Relaxed surfaces of La2PbS4 (Fd-3m)

Miller indices refer to the conventional cell with roughly a = 11.9 Å. A slab's termination, or an adsorbate's site, needn't be the most stable one. Unless it was free, the lattice is the bulk crystal's, which may come from another functional.

A (111) slab with H added as an adsorbate (1 H, 16 La, 8 Pb and 32 S atoms, net moment 0.9 μB), relaxed in RPBE with the first 45 atoms held:
57
Lattice="8.6803 0 0 0 15.0347 0 0 0 29.8148" pbc="T T F"
La 2.17 1.372 6.921
Pb 6.51 3.915 7.41
Pb 2.17 11.057 7.429
S 2.17 14.136 8.232
S 0.189 2.452 8.332
S 4.151 2.452 8.332
S 0.058 9.993 8.57
S 4.282 9.993 8.57
S 6.51 13.845 8.648
S 6.51 6.09 8.711
S 2.17 6.175 8.729
La 6.51 11.259 9.917
La 0.044 7.525 10.062
La 4.296 7.525 10.062
La 4.406 14.964 10.149
La 8.614 14.964 10.149
La 2.17 3.865 10.294
S 6.51 8.789 11.526
S 2.17 1.213 11.59
S 4.535 12.616 11.743
S 8.485 12.616 11.743
S 6.51 1.019 11.771
S 2.17 8.544 11.846
S 0.214 5.156 11.908
S 4.126 5.156 11.908
Pb 6.51 3.787 12.814
Pb 2.17 11.255 12.82
La 6.51 13.676 13.606
La 2.17 6.37 13.708
Pb 2.17 1.225 14.501
Pb 6.51 8.791 14.495
S 4.554 14.89 15.407
S 8.466 14.89 15.407
S 2.17 3.993 15.544
S 6.51 11.502 15.468
S 0.195 7.431 15.571
S 4.145 7.431 15.571
S 6.51 3.798 15.725
S 2.17 11.257 15.789
La 6.51 1.147 17.021
La 0.066 5.083 17.166
La 4.274 5.083 17.166
La 4.384 12.521 17.253
La 8.636 12.521 17.253
La 2.17 8.787 17.398
S 2.144 13.818 18.631
S 6.526 13.812 18.579
S 2.162 6.268 18.666
S 4.48 2.529 18.906
S 8.526 2.55 18.916
S 8.425 9.919 18.924
S 4.283 10.026 18.861
S 6.448 6.048 19.061
Pb 2.156 1.066 19.908
H 0.369 10.329 20.052
Pb 6.101 8.702 20.162
La 6.491 3.634 20.331

A (111) slab with H added as an adsorbate (1 H, 16 La, 8 Pb and 32 S atoms, net moment 0.9 μB), relaxed in RPBE with the first 45 atoms held:
57
Lattice="8.6803 0 0 0 15.0347 0 0 0 29.8148" pbc="T T F"
La 2.17 1.372 6.921
Pb 6.51 3.915 7.41
Pb 2.17 11.057 7.429
S 2.17 14.136 8.232
S 0.189 2.452 8.332
S 4.151 2.452 8.332
S 0.058 9.993 8.57
S 4.282 9.993 8.57
S 6.51 13.845 8.648
S 6.51 6.09 8.711
S 2.17 6.175 8.729
La 6.51 11.259 9.917
La 0.044 7.525 10.062
La 4.296 7.525 10.062
La 4.406 14.964 10.149
La 8.614 14.964 10.149
La 2.17 3.865 10.294
S 6.51 8.789 11.526
S 2.17 1.213 11.59
S 4.535 12.616 11.743
S 8.485 12.616 11.743
S 6.51 1.019 11.771
S 2.17 8.544 11.846
S 0.214 5.156 11.908
S 4.126 5.156 11.908
Pb 6.51 3.787 12.814
Pb 2.17 11.255 12.82
La 6.51 13.676 13.606
La 2.17 6.37 13.708
Pb 2.17 1.225 14.501
Pb 6.51 8.791 14.495
S 4.554 14.89 15.407
S 8.466 14.89 15.407
S 2.17 3.993 15.544
S 6.51 11.502 15.468
S 0.195 7.431 15.571
S 4.145 7.431 15.571
S 6.51 3.798 15.725
S 2.17 11.257 15.789
La 6.51 1.147 17.021
La 0.066 5.083 17.166
La 4.274 5.083 17.166
La 4.384 12.521 17.253
La 8.636 12.521 17.253
La 2.17 8.787 17.398
H 5.298 9.454 17.662
S 2.194 13.836 18.606
S 6.494 13.813 18.575
S 2.18 6.267 18.662
S 4.676 9.863 18.797
S 8.545 2.529 18.906
S 4.491 2.553 18.916
S 0.07 10.027 18.867
S 6.581 6.061 19.069
Pb 2.184 1.07 19.907
Pb 6.938 8.702 20.189
La 6.531 3.638 20.326

A (111) slab with H added as an adsorbate (1 H, 16 La, 8 Pb and 32 S atoms, net moment 0.6 μB), relaxed in RPBE with the first 45 atoms held:
57
Lattice="8.6803 0 0 0 15.0347 0 0 0 29.8148" pbc="T T F"
La 2.17 1.372 6.921
Pb 6.51 3.915 7.41
Pb 2.17 11.057 7.429
S 2.17 14.136 8.232
S 0.189 2.452 8.332
S 4.151 2.452 8.332
S 0.058 9.993 8.57
S 4.282 9.993 8.57
S 6.51 13.845 8.648
S 6.51 6.09 8.711
S 2.17 6.175 8.729
La 6.51 11.259 9.917
La 0.044 7.525 10.062
La 4.296 7.525 10.062
La 4.406 14.964 10.149
La 8.614 14.964 10.149
La 2.17 3.865 10.294
S 6.51 8.789 11.526
S 2.17 1.213 11.59
S 4.535 12.616 11.743
S 8.485 12.616 11.743
S 6.51 1.019 11.771
S 2.17 8.544 11.846
S 0.214 5.156 11.908
S 4.126 5.156 11.908
Pb 6.51 3.787 12.814
Pb 2.17 11.255 12.82
La 6.51 13.676 13.606
La 2.17 6.37 13.708
Pb 2.17 1.225 14.501
Pb 6.51 8.791 14.495
S 4.554 14.89 15.407
S 8.466 14.89 15.407
S 2.17 3.993 15.544
S 6.51 11.502 15.468
S 0.195 7.431 15.571
S 4.145 7.431 15.571
S 6.51 3.798 15.725
S 2.17 11.257 15.789
La 6.51 1.147 17.021
La 0.066 5.083 17.166
La 4.274 5.083 17.166
La 4.384 12.521 17.253
La 8.636 12.521 17.253
La 2.17 8.787 17.398
S 2.17 13.973 18.492
S 2.17 6.222 18.636
S 6.51 13.849 18.561
S 4.421 10.015 18.684
S 8.6 10.015 18.685
S 4.504 2.567 18.88
S 8.513 2.564 18.879
S 6.51 6.015 18.988
Pb 2.169 1.168 19.834
Pb 6.51 8.851 19.832
La 6.509 3.662 20.457
H 6.501 3.554 22.628

A (111) slab with H added as an adsorbate (1 H, 16 La, 8 Pb and 32 S atoms), relaxed in RPBE with the first 45 atoms held:
57
Lattice="8.6803 0 0 0 15.0347 0 0 0 29.8148" pbc="T T F"
La 2.17 1.372 6.921
Pb 6.51 3.915 7.41
Pb 2.17 11.057 7.429
S 2.17 14.136 8.232
S 0.189 2.452 8.332
S 4.151 2.452 8.332
S 0.058 9.993 8.57
S 4.282 9.993 8.57
S 6.51 13.845 8.648
S 6.51 6.09 8.711
S 2.17 6.175 8.729
La 6.51 11.259 9.917
La 0.044 7.525 10.062
La 4.296 7.525 10.062
La 4.406 14.964 10.149
La 8.614 14.964 10.149
La 2.17 3.865 10.294
S 6.51 8.789 11.526
S 2.17 1.213 11.59
S 4.535 12.616 11.743
S 8.485 12.616 11.743
S 6.51 1.019 11.771
S 2.17 8.544 11.846
S 0.214 5.156 11.908
S 4.126 5.156 11.908
Pb 6.51 3.787 12.814
Pb 2.17 11.255 12.82
La 6.51 13.676 13.606
La 2.17 6.37 13.708
Pb 2.17 1.225 14.501
Pb 6.51 8.791 14.495
S 4.554 14.89 15.407
S 8.466 14.89 15.407
S 2.17 3.993 15.544
S 6.51 11.502 15.468
S 0.195 7.431 15.571
S 4.145 7.431 15.571
S 6.51 3.798 15.725
S 2.17 11.257 15.789
La 6.51 1.147 17.021
La 0.066 5.083 17.166
La 4.274 5.083 17.166
La 4.384 12.521 17.253
La 8.636 12.521 17.253
La 2.17 8.787 17.398
H 2.179 1.355 16.916
S 6.51 13.873 18.573
S 2.17 6.192 18.666
S 4.411 10.03 18.709
S 8.609 10.03 18.709
Pb 2.171 1.094 18.791
S 2.17 13.52 18.906
S 4.648 2.596 18.959
S 8.376 2.596 18.953
S 6.511 5.947 19.094
Pb 6.51 8.981 19.894
La 6.514 3.708 20.47

A (111) slab (16 La, 8 Pb and 32 S atoms), relaxed in RPBE with the first 45 atoms held:
56
Lattice="8.6803 0 0 0 15.0347 0 0 0 29.8148" pbc="T T F"
La 2.17 1.372 6.921
Pb 6.51 3.915 7.41
Pb 2.17 11.057 7.429
S 2.17 14.136 8.232
S 0.189 2.452 8.332
S 4.151 2.452 8.332
S 0.058 9.993 8.57
S 4.282 9.993 8.57
S 6.51 13.845 8.648
S 6.51 6.09 8.711
S 2.17 6.175 8.729
La 6.51 11.259 9.917
La 0.044 7.525 10.062
La 4.296 7.525 10.062
La 4.406 14.964 10.149
La 8.614 14.964 10.149
La 2.17 3.865 10.294
S 6.51 8.789 11.526
S 2.17 1.213 11.59
S 4.535 12.616 11.743
S 8.485 12.616 11.743
S 6.51 1.019 11.771
S 2.17 8.544 11.846
S 0.214 5.156 11.908
S 4.126 5.156 11.908
Pb 6.51 3.787 12.814
Pb 2.17 11.255 12.82
La 6.51 13.676 13.606
La 2.17 6.37 13.708
Pb 2.17 1.225 14.501
Pb 6.51 8.791 14.495
S 4.554 14.89 15.407
S 8.466 14.89 15.407
S 2.17 3.993 15.544
S 6.51 11.502 15.468
S 0.195 7.431 15.571
S 4.145 7.431 15.571
S 6.51 3.798 15.725
S 2.17 11.257 15.789
La 6.51 1.147 17.021
La 0.066 5.083 17.166
La 4.274 5.083 17.166
La 4.384 12.521 17.253
La 8.636 12.521 17.253
La 2.17 8.787 17.398
S 6.51 13.871 18.588
S 2.171 13.964 18.6
S 2.169 6.2 18.666
S 8.625 10.052 18.738
S 4.396 10.056 18.754
S 4.528 2.562 18.983
S 8.491 2.561 18.982
S 6.513 5.915 19.082
Pb 2.171 1.099 19.904
Pb 6.509 8.985 19.88
La 6.511 3.64 20.392
